Relaxed structures from a DFT study of amorphous Sc80Al20; melt-quenched

They can include metastable forms, forms that only their symmetry keeps from distorting, and reference structures, such as a clean host or a free molecule. Many lattices were held, and may come from another functional. Learned potentials proposed many of the starting structures, and made any amorphous part.

A cell of the glass (28 Al and 112 Sc atoms), relaxed in PBEsol with its volume free:
140
Lattice="14.5904 0 0 0 14.5904 0 0 0 14.5904" pbc="T T T"
Sc 4.736 6.557 0.018
Al 4.562 3.584 0.075
Al 6.732 8.791 0.119
Sc 2.362 1.303 0.192
Sc 7.659 3.21 0.246
Sc 5.523 0.921 0.277
Sc 13.439 4.595 0.366
Sc 1.809 7.431 0.41
Sc 5.385 12.353 0.391
Sc 13.196 7.938 0.458
Sc 8.523 11.088 0.549
Sc 13.078 11.336 0.556
Sc 9.572 7.96 0.919
Al 14.239 1.887 0.958
Sc 9.383 0.839 1.397
Al 0.677 12.745 1.764
Sc 12.633 14.444 2.091
Sc 11.073 3.272 2.151
Al 1.291 3.395 2.213
Sc 6.052 4.759 2.234
Sc 6.998 13.646 2.35
Al 3.805 14.098 2.254
Al 8.893 5.214 2.42
Sc 11.43 9.697 2.366
Sc 3.199 5.453 2.534
Sc 4.022 2.418 2.585
Sc 0.159 6.109 2.641
Sc 6.943 7.447 2.628
Sc 3.812 8.278 2.614
Sc 6.07 10.424 2.616
Sc 3.015 11.306 2.604
Sc 11.638 6.27 2.668
Sc 0.518 9.31 2.695
Sc 1.211 0.596 3.107
Sc 10.009 12.643 3.067
Al 8.757 9.958 3.213
Sc 7.583 2.381 3.477
Sc 13.408 11.802 3.696
Sc 13.579 2.636 3.773
Sc 10.589 1.156 4.275
Al 5.057 12.539 4.327
Sc 9.629 7.583 4.566
Al 4.972 3.781 4.846
Sc 13.001 8.277 4.75
Sc 1.931 4.082 4.944
Sc 1.879 7.27 4.877
Al 13.389 14.507 4.919
Sc 4.113 0.633 4.955
Sc 10.486 4.323 4.981
Sc 7.548 5.149 5.019
Al 6.999 8.888 5.032
Sc 4.164 9.892 5.142
Sc 7.837 14.354 5.074
Sc 10.91 10.483 5.249
Sc 1.784 12.938 5.154
Sc 13.425 5.243 5.278
Sc 4.894 6.787 5.302
Sc 7.846 11.516 5.669
Sc 0.958 10.029 5.804
Sc 10.783 13.416 6.146
Sc 0.914 1.395 6.154
Sc 6.396 1.924 6.643
Sc 13.504 12.031 6.563
Sc 12.321 2.563 6.723
Sc 9.242 2.013 6.944
Sc 11.308 6.781 6.983
Sc 5.318 13.055 7.117
Sc 3.46 2.749 7.288
Sc 0.047 7.107 7.314
Sc 7.532 7.231 7.267
Al 2.867 5.639 7.378
Al 2.902 8.503 7.376
Al 3.011 11.321 7.396
Sc 5.907 4.741 7.497
Sc 9.472 9.254 7.506
Al 2.955 14.485 7.474
Sc 5.939 9.924 7.592
Sc 0.447 3.976 7.752
Sc 12.626 9.415 7.753
Sc 13.384 0.018 7.886
Al 7.82 14.203 7.874
Sc 9.153 4.813 8.022
Sc 0.9 12.785 8.54
Sc 9.399 11.946 8.631
Sc 10.569 0.181 8.868
Sc 12.17 4.809 8.971
Sc 4.787 7.178 9.034
Sc 0.687 9.849 9.252
Sc 5.037 0.956 9.438
Sc 1.654 1.409 9.557
Sc 12.56 12.127 9.557
Al 10.025 7.095 9.653
Sc 7.347 3.035 9.77
Sc 4.016 4.273 9.817
Sc 1.819 7.058 9.761
Sc 3.879 9.98 9.821
Sc 6.478 12.152 9.838
Sc 13.151 2.123 9.867
Sc 7.722 9.12 9.94
Sc 3.401 12.969 9.907
Al 10.261 2.751 9.998
Al 7.16 6.05 9.983
Sc 13.212 7.375 9.987
Sc 8.085 0.048 10.623
Sc 10.99 9.632 10.604
Sc 0.805 4.355 10.722
Al 14.207 14.235 10.794
Sc 9.118 5.002 11.698
Sc 0.915 11.846 11.728
Sc 11.437 14.576 11.704
Sc 9.498 12.014 11.801
Sc 5.461 7.951 11.923
Sc 12.231 4.14 11.997
Sc 3.542 2.414 12.13
Al 3.266 5.937 12.068
Al 2.03 14.532 12.07
Sc 2.245 8.787 12.165
Sc 13.669 9.391 12.208
Sc 5.026 13.882 12.244
Al 6.434 1.849 12.256
Al 3.808 11.282 12.292
Sc 6.004 4.745 12.365
Al 12.411 11.931 12.395
Sc 11.456 7.152 12.52
Sc 9.283 2.032 12.614
Sc 0.091 2.153 12.644
Sc 14.585 6.471 12.626
Sc 8.563 8.133 12.602
Sc 6.639 10.772 12.577
Al 10.947 9.903 13.724
Sc 7.867 13.942 13.728
Sc 14.125 13.936 13.833
Sc 1.895 4.38 14.124
Sc 11.822 1.844 14.199
Sc 2.642 12.909 14.286
Sc 10.373 4.938 14.398
Al 7.589 6.094 14.456
Sc 1.121 10.321 14.499
Sc 10.791 13.179 14.468
Sc 4.065 9.701 14.582

A cell of the glass (28 Al and 112 Sc atoms), relaxed in PBEsol with its volume free:
140
Lattice="14.5881 0 0 0 14.5881 0 0 0 14.5881" pbc="T T T"
Sc 12.446 11.608 0.028
Sc 13.741 2.765 0.085
Sc 1.445 0.532 0.234
Sc 4.929 1.576 0.283
Sc 8.851 11.653 0.416
Sc 8.494 4.398 0.625
Sc 2.52 3.508 0.86
Sc 12.875 7.831 1.036
Al 1.118 12.316 1.146
Al 11.627 4.806 1.183
Al 3.718 13.729 1.233
Sc 9.904 7.07 1.443
Sc 13.395 14.466 1.444
Sc 2.074 9.442 1.482
Sc 5.006 8.283 1.663
Al 8.567 14.144 1.699
Sc 10.69 1.571 1.838
Al 7.939 9.216 1.88
Sc 5.92 11.272 1.9
Sc 14.567 5.077 2.132
Sc 5.263 4.336 2.185
Sc 7.338 2.164 2.398
Sc 2.806 6.38 2.369
Sc 10.957 9.824 2.369
Al 0.583 2.04 2.577
Sc 13.828 10.768 2.708
Sc 11.228 12.909 2.789
Sc 6.009 14.111 2.809
Sc 3.54 1.479 3.026
Sc 7.448 6.474 3.066
Sc 3.245 11.714 3.163
Sc 12.725 3.287 3.351
Sc 9.62 4.074 3.429
Sc 0.247 7.795 3.615
Sc 8.558 11.922 3.647
Sc 0.947 13.843 3.605
Sc 11.795 6.48 3.896
Sc 2.303 3.971 4.151
Sc 3.21 8.808 4.207
Sc 9.193 0.829 4.353
Al 4.909 6.45 4.467
Sc 9.265 8.542 4.453
Sc 6.235 9.572 4.525
Sc 12.352 0.548 4.569
Al 1.129 10.768 4.727
Al 3.856 13.92 4.779
Sc 6.981 4.296 5.087
Al 10.974 10.732 5.069
Al 6.162 12.397 5.079
Sc 6.059 1.359 5.168
Al 14.029 4.979 5.294
Sc 13.394 12.201 5.393
Sc 0.321 1.892 5.512
Al 9.395 5.904 5.627
Sc 2.109 6.473 5.644
Al 10.508 13.221 5.809
Sc 11.143 3.337 5.944
Sc 13.072 8.963 5.919
Sc 3.741 11.053 6.101
Sc 3.296 1.733 6.386
Sc 7.071 7.383 6.423
Sc 8.41 11.05 6.559
Sc 1.733 13.404 6.58
Al 8.518 2.438 6.738
Sc 7.97 14.112 6.835
Sc 4.643 4.762 6.916
Sc 4.285 8.028 6.931
Al 1.615 4.029 7.146
Sc 1.422 9.245 7.109
Sc 11.746 6.027 7.268
Sc 4.913 13.653 7.344
Sc 10.078 8.593 7.464
Sc 13.626 14.331 7.476
Sc 0.016 6.548 7.703
Sc 10.906 0.796 7.817
Sc 11.669 11.449 7.809
Sc 5.855 2.03 8.039
Sc 13.418 3.335 7.996
Sc 8.032 5.097 8.167
Sc 5.849 10.402 8.248
Al 2.69 6.141 8.536
Sc 14.57 11.488 8.451
Sc 1.306 1.417 8.636
Sc 3.023 11.791 8.875
Al 5.546 6.653 9.044
Al 3.491 3.29 9.13
Sc 13.238 8.697 9.129
Sc 10.57 3.619 9.157
Al 7.821 7.988 9.188
Sc 8.292 1.314 9.438
Sc 9.628 13.011 9.412
Al 8.419 10.504 9.466
Sc 3.148 8.691 9.625
Sc 6.702 13.14 9.739
Sc 3.85 0.321 9.862
Al 13.39 1.226 9.934
Al 12.402 13.383 9.909
Sc 0.994 4.352 10.102
Al 13.05 5.909 10.078
Sc 10.317 6.717 10.078
Al 10.89 9.844 10.059
Sc 6.046 3.815 10.271
Sc 0.84 13.563 10.48
Sc 5.781 8.984 11.026
Sc 10.789 1.004 11.093
Sc 3.775 5.894 11.224
Sc 0.766 7.38 11.354
Sc 1.647 10.571 11.354
Sc 13.3 11.224 11.36
Sc 4.537 11.766 11.356
Sc 12.727 3.462 11.476
Sc 7.146 6.228 11.468
Sc 6.12 1.007 11.734
Sc 8.793 3.532 11.687
Sc 8.851 8.719 11.852
Sc 0.774 1.738 11.955
Sc 3.548 2.759 12.048
Sc 7.535 11.455 11.993
Al 8.528 14.05 11.964
Sc 10.49 11.681 12.239
Sc 12.168 8.502 12.341
Sc 3.298 14.165 12.689
Sc 13.14 14.482 12.738
Sc 1.343 4.634 12.994
Sc 10.151 6.083 13.141
Sc 3.359 8.571 13.137
Al 0.73 12.662 13.214
Sc 6.201 3.883 13.345
Sc 13.19 5.706 13.316
Sc 10.887 2.835 13.766
Sc 0.148 9.799 13.846
Sc 6.352 9.787 13.925
Sc 8.105 1.424 14.103
Sc 6.269 13.413 14.106
Sc 10.517 14.129 14.137
Sc 3.497 11.454 14.199
Sc 4.21 5.871 14.26
Al 10.149 9.236 14.26
Sc 7.251 7.011 14.4
Sc 1.077 7.013 14.54

A cell of the glass (28 Al and 112 Sc atoms), relaxed in PBEsol with its volume free:
140
Lattice="14.6038 0 0 0 14.6038 0 0 0 14.6038" pbc="T T T"
Sc 1.088 0.036 0.108
Al 11.955 7.184 0.074
Sc 7.451 0.272 0.245
Al 3.665 3.337 0.249
Sc 0.239 7.232 0.248
Sc 9.225 12.37 0.27
Sc 6.376 11.552 0.444
Sc 5.671 5.513 0.497
Sc 7.067 8.326 0.467
Al 11.93 11.742 0.529
Sc 10.746 2.341 0.574
Sc 9.337 5.7 0.642
Sc 1.492 10.087 0.751
Al 8.072 3.181 0.883
Sc 1.111 4.097 1.055
Sc 10.21 9.303 1.187
Sc 12.863 4.711 1.537
Sc 13.303 9.403 1.957
Sc 14.198 12.636 2.036
Sc 10.866 14.339 2.02
Sc 5.463 2.103 2.125
Sc 2.777 7.31 2.08
Sc 4.474 9.871 2.139
Sc 5.419 13.689 2.277
Sc 13.72 1.513 2.375
Sc 2.402 1.451 2.559
Sc 7.657 10.255 2.752
Sc 2.63 12.541 2.751
Al 8.199 13.12 2.832
Al 5.556 7.187 2.93
Sc 3.688 4.486 3.04
Sc 11.536 7.019 2.991
Sc 8.289 1.455 3.074
Sc 6.942 4.594 3.062
Sc 8.501 7.193 3.103
Sc 10.025 4.223 3.277
Sc 11.222 11.674 3.297
Sc 14.569 6.747 3.369
Sc 1.2 9.714 3.675
Al 0.861 3.656 3.762
Al 10.069 9.257 4.096
Al 11.424 1.868 4.254
Al 12.665 14.034 4.402
Al 0.916 14.163 4.395
Sc 12.941 4.41 4.592
Sc 5.345 11.583 4.597
Sc 3.717 8.517 4.81
Al 14.02 11.666 4.754
Sc 3.969 0.001 4.852
Sc 9.798 14.173 4.99
Sc 5.795 2.718 5.065
Sc 6.778 8.689 5.225
Sc 12.743 9.106 5.171
Sc 2.003 5.822 5.332
Sc 8.497 11.438 5.344
Sc 6.96 14.505 5.466
Sc 14.18 1.721 5.644
Sc 8.052 5.541 5.59
Sc 5.062 5.769 5.711
Sc 8.914 2.566 5.791
Sc 2.867 2.877 5.774
Sc 10.886 6.352 5.996
Sc 2.228 11.766 5.987
Sc 11.515 11.899 6.373
Sc 13.832 6.576 6.534
Sc 1.273 8.654 6.542
Sc 9.653 9.009 6.779
Al 14.09 13.62 6.801
Sc 11.697 3.273 6.935
Sc 2.079 0.17 7.194
Sc 11.232 0.289 7.345
Sc 4.559 9.716 7.417
Sc 5.215 12.825 7.356
Sc 14.189 10.891 7.532
Al 6.503 3.968 7.571
Sc 0.602 4.008 7.686
Sc 5.066 1.304 7.839
Al 7.363 10.33 7.822
Sc 3.246 6.875 8.045
Sc 7.036 7.243 8.01
Sc 8.506 13.105 7.983
Sc 9.205 4.678 8.281
Sc 8.179 1.496 8.396
Sc 12.566 8.647 8.457
Sc 13.626 1.291 8.701
Sc 3.779 3.868 8.713
Sc 12.571 5.338 8.914
Sc 10.365 11.062 9.119
Al 12.735 12.885 9.109
Sc 10.164 7.394 9.167
Sc 1.963 9.633 9.321
Sc 0.452 6.971 9.381
Sc 1.053 12.839 9.498
Al 3.783 13.716 9.748
Sc 1.898 1.566 9.801
Sc 10.725 2.633 9.767
Al 6.503 14.231 9.788
Al 5.354 5.895 9.862
Sc 5.828 11.483 9.93
Sc 4.819 8.679 10.281
Sc 10.665 14.389 10.331
Sc 6.772 3.49 10.362
Al 1.553 4.378 10.408
Sc 8.019 9.145 10.438
Al 8.044 6.099 10.487
Sc 13.682 10.543 10.591
Al 10.656 5.219 10.893
Sc 13.541 3.318 11.038
Sc 4.666 1.429 11.24
Al 11.009 9.35 11.154
Sc 2.78 6.856 11.328
Sc 13.964 0.116 11.536
Sc 8.406 12.531 11.493
Sc 12.837 7.188 11.627
Sc 3.12 11.261 11.623
Sc 8.032 1.047 11.72
Sc 4.147 4.354 12.004
Al 2.411 14.124 12.102
Sc 11.545 12.152 12.167
Al 11.427 1.857 12.4
Sc 6.259 6.862 12.438
Sc 0.949 9.018 12.4
Sc 5.603 13.322 12.509
Sc 6.043 10.181 12.584
Sc 1.753 2.448 12.749
Sc 8.808 3.975 12.677
Sc 9.618 7.232 12.713
Sc 0.337 5.199 12.819
Sc 9.082 10.093 13.137
Sc 0.202 12.066 13.22
Sc 11.75 4.683 13.354
Al 10.059 14.493 13.365
Sc 12.746 9.65 13.527
Sc 6.12 2.781 13.614
Sc 3.854 8.59 13.876
Al 13.688 2.528 14.023
Al 2.839 5.817 14.151
Sc 12.744 14.376 14.287
Sc 4.116 0.581 14.396
Sc 3.415 12.162 14.432
